Relaxed surfaces of MnTi3O8 (P2)

Miller indices refer to the conventional cell with roughly a = 4.5 Å, b = 5.5 Å, c = 4.9 Å, beta = 90.3°. A slab's termination, or an adsorbate's site, needn't be the most stable one. Unless it was free, the lattice is the bulk crystal's, which may come from another functional.

A (130) slab (8 Mn, 64 O and 24 Ti atoms, net moment 2 μB), relaxed in r2SCAN+U with the first 40 atoms held:
96
Lattice="4.8996 0 0 -0.1735 14.5304 0 0 0 29.4433" pbc="T T F"
O 3.986 6.454 11.973
O 0.639 13.662 12.004
O 3.188 4.054 12.386
O 1.419 11.312 12.395
O 4.03 1.398 12.919
Ti 4.813 4.915 12.941
O 0.683 8.643 12.857
Mn 4.726 12.189 12.919
Ti 2.392 2.468 13.004
Ti 2.305 9.752 12.957
O 1.539 5.92 13.139
O 3.134 13.184 13.151
O 0.754 3.296 13.685
O 3.928 10.619 13.655
O 1.535 0.946 14.076
O 3.13 8.219 14.067
O 0.625 12.808 14.539
Mn 4.842 1.823 14.601
O 3.972 5.563 14.6
Ti 4.755 9.079 14.622
Ti 2.247 13.916 14.639
Ti 2.334 6.632 14.685
O 3.249 2.818 14.832
O 1.481 10.084 14.82
O 4.043 0.253 15.336
O 0.696 7.461 15.367
O 3.072 12.383 15.749
O 1.477 5.11 15.758
O 0.741 2.442 16.22
Ti 2.363 3.55 16.321
Mn 4.784 5.987 16.283
O 3.914 9.727 16.282
Ti 4.697 13.244 16.304
Ti 2.276 10.797 16.367
O 3.191 6.982 16.514
O 1.423 14.248 16.502
O 3.986 4.417 17.018
O 0.639 11.625 17.048
O 3.188 2.017 17.431
O 1.419 9.275 17.44
O 1.154 13.384 7.272
O 0.697 10.666 7.844
O 3.321 0.838 8.124
Ti 1.972 12.013 8.052
Mn 4.58 14.19 8.061
O 3.743 12.507 8.367
O 1.334 2.973 8.927
O 3.045 10.105 8.869
Ti 4.658 10.917 9.348
O 0.809 0.401 9.529
Ti 2.362 1.481 9.488
O 3.861 7.529 9.626
Mn -0.026 3.709 9.784
O 3.385 4.812 9.784
Ti 2.44 8.627 9.815
O 1.334 12.189 9.782
O 0.652 9.42 10.247
O 4.005 2.304 10.349
O 1.427 7.066 10.554
O 3.093 14.405 10.672
Ti 2.498 5.555 11.14
O 0.781 4.478 11.158
Mn 4.795 7.962 11.17
O 3.881 11.753 11.214
Ti 0 0.699 11.311
Ti 2.332 12.821 11.303
O 1.583 1.783 11.478
O 3.201 9.03 11.459
O 0.688 6.581 17.899
O 3.866 13.94 17.938
Ti 2.304 0.515 18.022
Ti 2.272 7.72 17.964
Mn 4.71 10.167 17.988
Ti 4.713 2.965 18.107
O 1.489 3.898 18.163
O 3.195 11.201 18.238
O 0.773 1.359 18.808
O 3.802 8.68 18.89
O 3.235 6.149 19.057
O 1.486 13.598 19.229
Ti 2.37 4.666 19.544
O 0.882 10.706 19.547
Mn 4.635 14.337 19.502
O 3.804 3.476 19.642
Ti -0.013 6.822 19.841
O 1.474 7.963 19.762
O 3.362 0.796 19.866
Ti 2.481 12.055 19.92
O 4.037 12.947 20.414
O 0.952 5.395 20.496
Ti 2.727 8.803 20.846
O 3.481 10.509 20.947
O 3.91 7.532 21.297
Ti 0.406 10.787 21.307
O 1.551 12.162 21.516
O 1.331 9.382 21.968

A (13-2) slab (8 Mn, 64 O and 24 Ti atoms), relaxed in r2SCAN+U with the first 42 atoms held:
96
Lattice="8.6224 0 0 -1.9281 9.9925 0 0 0 26.4354" pbc="T T F"
Ti 7.701 2.659 11.121
Mn 1.573 4.313 11.051
Ti 2.394 7.649 11.082
O 0.543 7.979 11.111
Ti 4.935 9.312 11.068
O 6.873 8.99 11.216
O 7.006 6.398 11.518
O 4.403 7.527 11.539
O 4.78 4.609 11.693
O 2.219 5.881 11.927
O 2.53 3.054 12.12
O 0.032 4.161 12.138
Mn -0.799 7.865 12.44
Ti 1.949 1.208 12.472
O 0.098 1.538 12.501
Ti 4.491 2.871 12.458
Ti 5.328 6.21 12.51
O 6.429 2.549 12.605
O 3.959 1.086 12.929
O 4.633 9.95 12.908
O 2.407 8.161 13.082
O -0.154 9.432 13.317
O 0.158 6.606 13.51
O 6.282 7.712 13.527
Mn 7.379 1.424 13.83
Ti 2.118 6.423 13.847
Ti -0.423 4.76 13.861
O 6.348 5.089 13.89
Ti 2.956 9.762 13.9
O 4.056 6.101 13.995
O 4.189 3.509 14.297
O 1.586 4.638 14.318
O 1.963 1.72 14.472
O 8.024 2.992 14.706
O 8.336 0.165 14.899
O 5.838 1.271 14.917
Mn 5.006 4.975 15.219
Ti -0.254 9.974 15.237
Ti 2.511 3.321 15.289
Ti 5.827 8.311 15.251
O 3.976 8.641 15.279
O 1.684 9.652 15.384
O 3.492 5.933 7.355
O 1.337 3.953 7.536
O 7.909 2.058 7.596
Ti 1.087 2.244 8.346
Ti 7.112 0.684 8.428
O 5.34 0.912 8.356
Ti 2.099 5.338 8.352
O 2.851 1.85 8.48
Mn 4.321 7.152 8.457
O 0.565 0.336 8.681
O 1.209 9.3 8.78
O -0.916 7.399 8.852
O 5.559 5.736 9.083
O 5.064 8.762 9.087
O 2.66 7.089 9.346
Mn 3.899 0.75 9.517
Ti -0.39 9.083 9.615
O 2.998 4.415 9.731
O 0.625 5.383 9.79
Ti 7.415 5.916 9.754
Ti 4.901 4.095 9.885
O 6.833 3.913 10.04
O 0.748 2.831 10.145
O 7.163 1.092 10.302
O 4.641 2.382 10.531
O 3.023 9.478 10.73
O 2.398 0.618 10.785
O 1.795 7.063 15.615
O -0.425 5.243 15.909
O -0.903 8.269 15.862
O 5.623 6.578 16.123
O 3.49 4.831 16.312
Ti 7.778 3.549 16.442
O 5.931 3.771 16.356
Mn 2.598 8.457 16.612
Ti 5.319 1.647 16.663
O 3.513 2.251 16.728
O 1.153 3.262 16.79
O 1.374 0.677 17.032
Ti 0.119 6.832 17.006
O 5.154 0.102 17.435
O 7.23 1.892 17.384
O 3.599 7.341 17.624
O 1.16 8.325 17.705
Mn 2.078 2.277 17.984
Ti 5.552 7.028 18.016
Ti 8.462 0.633 18.056
Ti 3.129 5.364 18.087
O 1.366 6.007 18.125
O -1.267 6.63 18.143
O 5.881 8.93 18.107
O 2.778 3.664 18.823
O 4.753 5.69 18.947
O 0.804 1.679 19.186

A (10-1) slab (8 Mn, 64 O and 24 Ti atoms), relaxed in r2SCAN+U with the first 40 atoms held:
96
Lattice="8.5565 0 0 -1.6377 8.3983 0 0 0 27.0524" pbc="T T F"
Ti 1.344 1.175 11.004
Mn 6.749 2.543 11.004
Ti 4.803 5.374 11.004
Mn 1.652 6.742 11.004
O 4.862 2.283 11.202
O -0.236 6.482 11.202
O 3.026 0.206 11.327
O 6.485 4.405 11.327
O 2.302 2.463 12.302
O 5.761 6.662 12.302
O 0.493 0.443 12.513
O 3.953 4.642 12.513
Ti 7.04 0.071 12.67
Ti 3.872 1.418 12.67
Ti 1.943 4.27 12.67
Ti 7.331 5.618 12.67
O 7.02 2.115 12.827
O 1.923 6.314 12.827
O 5.197 0.077 13.038
O 0.1 4.277 13.038
O 2.844 0.356 14.014
O 6.303 4.555 14.014
O 4.53 2.556 14.138
O -0.567 6.755 14.138
Mn 0.965 0.259 14.336
Ti 7.576 3.09 14.336
Mn 4.424 4.458 14.336
Ti 2.478 7.289 14.336
O 2.537 4.198 14.534
O 5.996 8.397 14.534
O 0.701 2.121 14.659
O 4.16 6.32 14.659
O 5.074 0.178 15.634
O -0.023 4.378 15.634
O 6.725 2.358 15.845
O 1.628 6.557 15.845
Ti 4.715 1.986 16.002
Ti 1.547 3.334 16.002
Ti -0.382 6.185 16.002
Ti 5.006 7.533 16.002
O 2.427 0.405 7.173
O 5.886 4.605 7.173
O 4.109 2.921 7.549
O -0.989 7.12 7.549
O 0.275 2.502 7.743
O 3.734 6.702 7.743
Mn 0.598 0.536 7.753
Mn 4.058 4.736 7.753
O 7.317 0.39 7.915
Ti 7.138 3.509 7.869
O 2.22 4.589 7.915
Ti 2.041 7.708 7.869
O 4.653 0.508 8.86
O -0.444 4.708 8.86
O 6.278 2.676 9.197
Ti 1.252 3.727 9.164
O 1.181 6.875 9.197
Ti 4.711 7.926 9.164
Ti 4.24 2.337 9.267
Ti -0.857 6.536 9.267
O 0.823 0.143 9.495
O 4.282 4.342 9.495
O 2.402 2.294 9.637
O 5.861 6.493 9.637
O 0.065 2.575 10.614
O 3.524 6.774 10.614
O 6.84 0.61 10.785
O 1.743 4.809 10.785
O 4.697 4.049 16.186
O -0.4 8.248 16.186
O 2.893 2.034 16.459
O 6.352 6.233 16.459
O 0.534 2.3 17.411
O 3.994 6.499 17.411
O 7.239 0.271 17.466
O 2.142 4.47 17.466
Mn 7.229 2.166 17.704
Mn 2.132 6.365 17.704
Ti 1.706 0.805 17.81
Ti 5.165 5.004 17.81
O 5.32 1.948 17.867
O 0.223 6.147 17.867
O 6.947 4.014 18.063
O 1.85 8.213 18.063
O 0.819 0.02 19.119
Ti 4.378 0.988 19.131
O 4.278 4.219 19.119
Ti -0.719 5.187 19.131
O 2.793 2.032 19.292
Ti 2.362 4.069 19.265
O 6.252 6.231 19.292
Ti 5.821 8.268 19.265
O 7.482 1.724 19.42
O 2.385 5.924 19.42
O 5.653 0.036 19.973
O 0.556 4.235 19.973
